Relaxed structures: Ti10Al3Sb3

One point defect at a time was put into Ti10Al3Sb3: Sb-on-Al antisite; Sb vacancy; Ar interstitial. The perfect cell has 32 atoms. Its lattice was held, and the atoms relaxed.

A neutral Sb-on-Al antisite in Ti10Al3Sb3 (P-62m), 32-atom cell, relaxed in r2SCAN:
{"group": "Amm2", "cell": {"a": 10.605, "b": 13.626, "c": 7.867}, "sites": [["Al", "2b", 0.5, 0, 0.6074], ["Al", "4d", 0, 0.1961, 0.1988], ["Al", "4e", 0.5, 0.1947, 0.1937], ["Sb", "2a", 0, 0, 0.6228], ["Sb", "4c", 0.257, 0, 0.3946], ["Sb", "8f", 0.2506, 0.1999, 0.7997], ["Ti", "2a", 0, 0, 0.2435], ["Ti", "2b", 0.5, 0, 0.2399], ["Ti", "4c", 0.2567, 0, 0.761], ["Ti", "4d", 0, 0.1299, 0.8875], ["Ti", "4e", 0.5, 0.1227, 0.8749], ["Ti", "8f", 0.1218, 0.1673, 0.4994], ["Ti", "8f", 0.247, 0.1195, 0.1176], ["Ti", "8f", 0.3796, 0.1672, 0.4997]]}

A neutral Sb-on-Al antisite in Ti10Al3Sb3 (P-62m), 32-atom cell, relaxed in PBEsol:
{"group": "Amm2", "cell": {"a": 10.514, "b": 13.532, "c": 7.813}, "sites": [["Al", "2b", 0.5, 0, 0.6075], ["Al", "4d", 0, 0.1961, 0.1987], ["Al", "4e", 0.5, 0.1947, 0.1938], ["Sb", "2a", 0, 0, 0.6219], ["Sb", "4c", 0.2566, 0, 0.3949], ["Sb", "8f", 0.2507, 0.2, 0.7996], ["Ti", "2a", 0, 0, 0.2451], ["Ti", "2b", 0.5, 0, 0.2396], ["Ti", "4c", 0.2558, 0, 0.7618], ["Ti", "4d", 0, 0.1293, 0.8871], ["Ti", "4e", 0.5, 0.1225, 0.8752], ["Ti", "8f", 0.1218, 0.1672, 0.4993], ["Ti", "8f", 0.2472, 0.119, 0.1172], ["Ti", "8f", 0.3799, 0.1671, 0.4997]]}

A neutral Sb-on-Al antisite in Ti10Al3Sb3 (P-62m), 32-atom cell, relaxed in r2SCAN+SOC:
{"group": "Amm2", "cell": {"a": 10.605, "b": 13.624, "c": 7.866}, "sites": [["Al", "2b", 0.5, 0, 0.3925], ["Al", "4d", 0, 0.196, 0.8013], ["Al", "4e", 0.5, 0.1947, 0.8063], ["Sb", "2a", 0, 0, 0.3773], ["Sb", "4c", 0.257, 0, 0.6056], ["Sb", "8f", 0.2505, 0.1998, 0.2003], ["Ti", "2a", 0, 0, 0.7565], ["Ti", "2b", 0.5, 0, 0.7598], ["Ti", "4c", 0.2566, 0, 0.2394], ["Ti", "4d", 0, 0.1299, 0.1126], ["Ti", "4e", 0.5, 0.1228, 0.1251], ["Ti", "8f", 0.1219, 0.1672, 0.5007], ["Ti", "8f", 0.2471, 0.1196, 0.8822], ["Ti", "8f", 0.3796, 0.1672, 0.5002]]}

A neutral Sb vacancy in Ti10Al3Sb3 (P-62m), 32-atom cell, relaxed in r2SCAN:
{"group": "Amm2", "cell": {"a": 10.605, "b": 13.626, "c": 7.867}, "sites": [["Al", "4c", 0.2464, 0, 0.6139], ["Al", "8f", 0.2559, 0.1964, 0.1922], ["Sb", "2a", 0, 0, 0.3986], ["Sb", "4d", 0, 0.1998, 0.7977], ["Sb", "4e", 0.5, 0.2009, 0.8038], ["Ti", "2a", 0, 0, 0.7622], ["Ti", "2b", 0.5, 0, 0.7845], ["Ti", "4c", 0.253, 0, 0.2426], ["Ti", "4d", 0, 0.1195, 0.1172], ["Ti", "4e", 0.5, 0.1088, 0.1293], ["Ti", "8f", 0.1334, 0.1673, 0.4974], ["Ti", "8f", 0.2486, 0.1212, 0.8784], ["Ti", "8f", 0.3761, 0.1525, 0.4935]]}

A neutral Sb vacancy in Ti10Al3Sb3 (P-62m), 32-atom cell, relaxed in PBEsol:
{"group": "Amm2", "cell": {"a": 10.514, "b": 13.532, "c": 7.813}, "sites": [["Al", "4c", 0.2534, 0, 0.6146], ["Al", "8f", 0.2437, 0.1971, 0.1917], ["Sb", "2b", 0.5, 0, 0.3988], ["Sb", "4d", 0, 0.2009, 0.8036], ["Sb", "4e", 0.5, 0.2, 0.797], ["Ti", "2a", 0, 0, 0.7967], ["Ti", "2b", 0.5, 0, 0.7629], ["Ti", "4c", 0.2478, 0, 0.2411], ["Ti", "4d", 0, 0.1077, 0.1295], ["Ti", "4e", 0.5, 0.1191, 0.1164], ["Ti", "8f", 0.123, 0.151, 0.4919], ["Ti", "8f", 0.2518, 0.1209, 0.879], ["Ti", "8f", 0.3658, 0.1673, 0.4968]]}

A neutral Sb vacancy in Ti10Al3Sb3 (P-62m), 32-atom cell, relaxed in r2SCAN+SOC:
{"group": "Amm2", "cell": {"a": 10.605, "b": 13.624, "c": 7.866}, "sites": [["Al", "4c", 0.2536, 0, 0.386], ["Al", "8f", 0.2441, 0.1964, 0.8078], ["Sb", "2b", 0.5, 0, 0.6015], ["Sb", "4d", 0, 0.2009, 0.1962], ["Sb", "4e", 0.5, 0.1997, 0.2022], ["Ti", "2a", 0, 0, 0.2154], ["Ti", "2b", 0.5, 0, 0.2381], ["Ti", "4c", 0.247, 0, 0.7574], ["Ti", "4d", 0, 0.1088, 0.8704], ["Ti", "4e", 0.5, 0.1196, 0.8827], ["Ti", "8f", 0.1239, 0.1524, 0.5066], ["Ti", "8f", 0.2514, 0.1212, 0.1216], ["Ti", "8f", 0.3666, 0.1673, 0.5026]]}

A neutral Ar interstitial in Ti10Al3Sb3 (P-62m), 32-atom cell, relaxed in r2SCAN:
{"group": "P31m", "cell": {"a": 7.867, "c": 10.605}, "sites": [["Al", "3c", 0, 0.3875, 0.0023], ["Al", "3c", 0, 0.392, 0.4963], ["Ar", "1a", 0, 0, 0.8784], ["Sb", "3c", 0, 0.5972, 0.2551], ["Sb", "3c", 0, 0.6043, 0.7501], ["Ti", "2b", "1/3", "2/3", 0.121], ["Ti", "2b", "1/3", "2/3", 0.3801], ["Ti", "2b", "1/3", "2/3", 0.6204], ["Ti", "2b", "1/3", "2/3", 0.8802], ["Ti", "3c", 0, 0.2334, 0.2487], ["Ti", "3c", 0, 0.2571, 0.733], ["Ti", "3c", 0, 0.7321, 0.0137], ["Ti", "3c", 0, 0.7586, 0.5002]]}

A neutral Ar interstitial in Ti10Al3Sb3 (P-62m), 32-atom cell, relaxed in PBEsol:
{"group": "P31m", "cell": {"a": 7.813, "c": 10.514}, "sites": [["Al", "3c", 0, 0.3879, 0.002], ["Al", "3c", 0, 0.3919, 0.497], ["Ar", "1a", 0, 0, 0.879], ["Sb", "3c", 0, 0.5973, 0.2545], ["Sb", "3c", 0, 0.6027, 0.7498], ["Ti", "2b", "1/3", "2/3", 0.1206], ["Ti", "2b", "1/3", "2/3", 0.3803], ["Ti", "2b", "1/3", "2/3", 0.6202], ["Ti", "2b", "1/3", "2/3", 0.88], ["Ti", "3c", 0, 0.2321, 0.2492], ["Ti", "3c", 0, 0.2536, 0.7346], ["Ti", "3c", 0, 0.7344, 0.0125], ["Ti", "3c", 0, 0.7596, 0.4999]]}

A neutral Ar interstitial in Ti10Al3Sb3 (P-62m), 32-atom cell, relaxed in r2SCAN+SOC:
{"group": "P31m", "cell": {"a": 7.866, "c": 10.605}, "sites": [["Al", "3c", 0, 0.3874, 0.0023], ["Al", "3c", 0, 0.3919, 0.4963], ["Ar", "1a", 0, 0, 0.8785], ["Sb", "3c", 0, 0.5974, 0.2551], ["Sb", "3c", 0, 0.6043, 0.7502], ["Ti", "2b", "1/3", "2/3", 0.121], ["Ti", "2b", "1/3", "2/3", 0.3801], ["Ti", "2b", "1/3", "2/3", 0.6204], ["Ti", "2b", "1/3", "2/3", 0.8802], ["Ti", "3c", 0, 0.2338, 0.2486], ["Ti", "3c", 0, 0.2572, 0.733], ["Ti", "3c", 0, 0.7321, 0.0137], ["Ti", "3c", 0, 0.7585, 0.5002]]}
